Relaxed structures from a DFT study of Si substituting for Ti at the coincidence interface of C54 TiSi2(001) with two sheets of graphene

They can include metastable forms and reference structures, such as a clean host or a free molecule. Learned potentials proposed many of the starting structures, and made any amorphous part.

A slab (C48Si43Ti20), relaxed in r2SCAN+rVV10 with the first 33 atoms held:
111
Lattice="7.103 4.1253 0 -7.1453 4.1253 0 0 0 32.85" pbc="T T F"
C 0.373 1.12 9.804
C -0.817 1.809 9.791
C 1.558 1.809 9.846
C -0.826 3.184 9.804
C 1.55 3.184 9.85
C 3.924 3.184 9.816
C -2.015 3.872 9.819
C 0.36 3.873 9.82
C 2.735 3.872 9.849
C 5.109 3.873 9.774
C -2.023 5.246 9.799
C 0.351 5.247 9.805
C 5.1 5.247 9.793
C -3.213 5.934 9.832
C -0.837 5.934 9.768
C -0.845 7.309 9.757
C 0.34 7.997 9.791
C -3.199 3.184 9.867
C -4.39 3.873 9.879
C -4.398 5.246 9.863
C 2.726 5.246 9.866
C 1.536 5.935 9.852
C 3.912 5.934 9.851
C 1.527 7.309 9.851
Ti 0.351 2.51 13.166
Si -1.908 3.836 13.214
Si 2.838 3.839 13.213
Si -4.543 5.298 13.215
Si 0.211 5.307 13.21
Si 4.976 5.291 13.208
Ti -2.051 6.631 13.166
Ti 2.7 6.632 13.16
Si 0.426 7.975 13.204
C 0.322 1.124 6.487
C -2.061 2.498 6.49
C 0.313 2.498 6.491
C 2.688 2.498 6.503
C -3.251 3.187 6.505
C -0.876 3.187 6.486
C 1.498 3.187 6.501
C 3.873 3.187 6.491
C -5.634 4.561 6.501
C -3.259 4.561 6.502
C -0.885 4.561 6.482
C 1.49 4.561 6.5
C 3.865 4.561 6.493
C 6.24 4.561 6.474
C -4.449 5.249 6.507
C -2.074 5.249 6.485
C 0.301 5.249 6.487
C 2.675 5.249 6.506
C 5.05 5.249 6.483
C -2.083 6.623 6.478
C 0.292 6.623 6.483
C 2.667 6.623 6.51
C -0.897 7.312 6.471
C 1.477 7.312 6.501
Si 1.556 1.842 15.325
Si -0.861 3.171 15.325
Si 3.889 3.171 15.322
Ti -3.225 4.568 15.275
Ti 1.523 4.569 15.275
Ti 6.273 4.57 15.285
Si -0.843 5.965 15.321
Si 3.91 5.964 15.316
Si 1.492 7.302 15.315
Si -0.801 1.825 17.45
Si -3.255 3.184 17.445
Si 1.493 3.19 17.449
Ti -5.596 4.568 17.445
Ti -0.851 4.571 17.446
Ti 3.899 4.569 17.441
Si -3.193 5.95 17.447
Si 1.556 5.951 17.44
Si -0.897 7.315 17.445
Si 0.323 1.115 19.563
Ti -2.024 2.514 19.567
Ti 2.723 2.495 19.561
Si -4.369 3.891 19.578
Si 0.377 3.91 19.572
Si 5.12 3.888 19.56
Si -2.08 5.231 19.584
Si 2.675 5.244 19.567
Ti 0.326 6.624 19.556
Ti 0.347 2.516 21.691
Si -6.713 3.891 21.674
Si -2.027 3.897 21.745
Si 2.742 3.902 21.664
Si -4.426 5.213 21.72
Si 5.07 5.225 21.659
Si 0.242 5.251 21.709
Ti -2.045 6.643 21.71
Ti 2.688 6.62 21.727
Ti -0.767 0.449 23.744
Si 1.638 2.002 23.767
Si 3.868 3.223 23.849
Ti 1.5 4.571 23.794
Si 3.935 5.851 23.828
Si -0.854 3.131 23.864
Si -0.909 5.964 23.923
Si 1.362 7.177 23.853
Ti -3.248 4.524 23.974
Si -5.291 4.643 25.608
Si 4.817 4.562 25.915
Si 1.75 3.285 26.04
Ti -0.847 4.426 26.005
Si -2.821 6.258 26.027
Si -0.289 1.783 26.052
Si -3.192 2.65 26.071
Ti -0.264 7.36 26.101
Si 1.649 5.719 26.207

A slab (C48Si43Ti20), relaxed in r2SCAN+rVV10 with the first 33 atoms held:
111
Lattice="7.103 4.1253 0 -7.1453 4.1253 0 0 0 32.85" pbc="T T F"
C 0.373 1.12 9.804
C -0.817 1.809 9.791
C 1.558 1.809 9.846
C -0.826 3.184 9.804
C 1.55 3.184 9.85
C 3.924 3.184 9.816
C -2.015 3.872 9.819
C 0.36 3.873 9.82
C 2.735 3.872 9.849
C 5.109 3.873 9.774
C -2.023 5.246 9.799
C 0.351 5.247 9.805
C 5.1 5.247 9.793
C -3.213 5.934 9.832
C -0.837 5.934 9.768
C -0.845 7.309 9.757
C 0.34 7.997 9.791
C -3.199 3.184 9.867
C -4.39 3.873 9.879
C -4.398 5.246 9.863
C 2.726 5.246 9.866
C 1.536 5.935 9.852
C 3.912 5.934 9.851
C 1.527 7.309 9.851
Ti 0.351 2.51 13.166
Si -1.908 3.836 13.214
Si 2.838 3.839 13.213
Si -4.543 5.298 13.215
Si 0.211 5.307 13.21
Si 4.976 5.291 13.208
Ti -2.051 6.631 13.166
Ti 2.7 6.632 13.16
Si 0.426 7.975 13.204
C 0.258 1.17 6.483
C -2.125 2.544 6.49
C 0.25 2.544 6.487
C 2.625 2.544 6.5
C -3.314 3.232 6.504
C -0.94 3.232 6.483
C 1.435 3.232 6.497
C 3.81 3.232 6.49
C -5.698 4.606 6.496
C -3.323 4.606 6.5
C -0.948 4.606 6.479
C 1.427 4.606 6.495
C 3.801 4.606 6.492
C 6.176 4.606 6.471
C -4.513 5.295 6.504
C -2.138 5.295 6.483
C 0.237 5.295 6.481
C 2.612 5.295 6.503
C 4.986 5.295 6.482
C -2.146 6.669 6.476
C 0.229 6.669 6.477
C 2.603 6.669 6.506
C -0.961 7.358 6.468
C 1.414 7.358 6.495
Si 1.557 1.843 15.322
Si -0.862 3.177 15.326
Si 3.886 3.171 15.324
Ti -3.227 4.57 15.274
Ti 1.526 4.571 15.274
Ti 6.274 4.568 15.288
Si -0.838 5.96 15.325
Si 3.913 5.963 15.315
Si 1.489 7.301 15.313
Si -0.801 1.831 17.443
Si -3.259 3.182 17.435
Si 1.498 3.188 17.445
Ti -5.6 4.571 17.442
Ti 3.902 4.566 17.446
Si -3.194 5.951 17.447
Si 1.562 5.957 17.435
Si -0.899 7.304 17.448
Ti -0.852 4.571 17.466
Si -4.357 3.922 19.548
Si 0.309 1.114 19.556
Ti -2.027 2.518 19.561
Ti 2.728 2.511 19.573
Si 0.377 3.874 19.574
Si 5.143 3.892 19.575
Si 2.67 5.229 19.551
Si -2.077 5.274 19.599
Ti 0.335 6.621 19.566
Si -6.622 3.875 21.624
Si 4.894 5.256 21.63
Ti 0.328 2.464 21.725
Si -2.022 3.925 21.691
Si 2.747 3.904 21.723
Si -4.433 5.24 21.699
Si 0.344 5.218 21.7
Ti 2.678 6.641 21.669
Ti -2.023 6.692 21.802
Si -0.715 0.617 23.462
Si -3.314 2.019 23.832
Si -0.9 3.183 23.789
Si -0.765 5.693 23.819
Si 1.58 7.289 23.841
Si 1.635 1.861 23.853
Si 3.654 3.093 23.869
Ti 1.504 4.525 23.91
Ti -3.209 4.604 23.88
Ti 5.588 3.32 25.463
Si 3.464 4.742 25.712
Si 0.727 6.232 25.789
Si -0.964 1.694 25.987
Si 1.185 2.937 25.96
Ti -1.031 4.325 25.97
Ti -5.714 4.552 25.975
Si -3.456 3.212 26.151
Si -3.342 5.617 26.322

A slab (C48Si42Ti21), relaxed in r2SCAN+rVV10 with the first 33 atoms held:
111
Lattice="7.103 4.1253 0 -7.1453 4.1253 0 0 0 32.85" pbc="T T F"
C 0.373 1.12 9.804
C -0.817 1.809 9.791
C 1.558 1.809 9.846
C -0.826 3.184 9.804
C 1.55 3.184 9.85
C 3.924 3.184 9.816
C -2.015 3.872 9.819
C 0.36 3.873 9.82
C 2.735 3.872 9.849
C 5.109 3.873 9.774
C -2.023 5.246 9.799
C 0.351 5.247 9.805
C 5.1 5.247 9.793
C -3.213 5.934 9.832
C -0.837 5.934 9.768
C -0.845 7.309 9.757
C 0.34 7.997 9.791
C -3.199 3.184 9.867
C -4.39 3.873 9.879
C -4.398 5.246 9.863
C 2.726 5.246 9.866
C 1.536 5.935 9.852
C 3.912 5.934 9.851
C 1.527 7.309 9.851
Ti 0.351 2.51 13.166
Si -1.908 3.836 13.214
Si 2.838 3.839 13.213
Si -4.543 5.298 13.215
Si 0.211 5.307 13.21
Si 4.976 5.291 13.208
Ti -2.051 6.631 13.166
Ti 2.7 6.632 13.16
Si 0.426 7.975 13.204
C 0.347 1.156 6.49
C -2.036 2.53 6.493
C 0.338 2.53 6.494
C 2.713 2.53 6.505
C -3.226 3.219 6.509
C -0.851 3.219 6.487
C 1.523 3.219 6.505
C 3.898 3.219 6.492
C -5.609 4.593 6.505
C -3.234 4.593 6.504
C -0.86 4.593 6.482
C 1.515 4.593 6.504
C 3.89 4.593 6.496
C 6.265 4.593 6.476
C -4.424 5.282 6.51
C -2.049 5.282 6.484
C 0.326 5.282 6.488
C 2.7 5.281 6.511
C 5.075 5.281 6.485
C -2.057 6.656 6.476
C 0.317 6.656 6.485
C 2.692 6.656 6.516
C -0.872 7.344 6.471
C 1.502 7.344 6.506
Si 1.554 1.843 15.323
Si -0.86 3.17 15.323
Si 3.89 3.171 15.323
Ti -3.226 4.568 15.273
Ti 1.523 4.57 15.278
Ti 6.273 4.566 15.286
Si -0.842 5.965 15.324
Si 3.908 5.963 15.315
Si 1.49 7.298 15.316
Si -0.799 1.821 17.447
Si -3.258 3.184 17.436
Ti -5.601 4.57 17.44
Ti -0.85 4.566 17.448
Ti 3.899 4.568 17.441
Si -3.197 5.949 17.446
Si 1.553 5.955 17.449
Si 1.493 3.188 17.454
Si -0.897 7.308 17.453
Si 0.327 1.117 19.568
Ti -2.03 2.51 19.552
Ti 2.726 2.509 19.57
Si -4.377 3.9 19.551
Si 0.371 3.9 19.586
Si 5.124 3.898 19.561
Si -2.076 5.233 19.569
Si 2.673 5.225 19.561
Ti 0.325 6.623 19.582
Ti 0.345 2.496 21.706
Si -1.989 3.904 21.694
Si 2.763 3.915 21.734
Si -4.437 5.216 21.682
Si 0.296 5.232 21.748
Si 5.028 5.227 21.672
Ti -2.041 6.629 21.683
Ti 2.685 6.627 21.655
Si 0.338 8.021 21.697
Si -3.15 1.989 23.733
Si 1.636 1.872 23.813
Si -5.533 3.254 23.784
Ti 6.257 4.588 23.82
Si -0.859 3.124 23.86
Si 3.933 3.092 23.885
Ti -3.192 4.606 23.866
Ti 1.533 4.576 23.917
Si -0.883 5.991 23.898
Si 3.599 4.742 25.639
Si 0.808 6.295 25.773
Si 1.264 2.992 25.902
Ti -0.963 4.427 25.972
Ti -5.652 4.601 25.965
Si -0.892 1.76 26.124
Si -3.375 3.242 26.078
Ti 5.651 3.283 26.134
Si -3.33 5.633 26.357
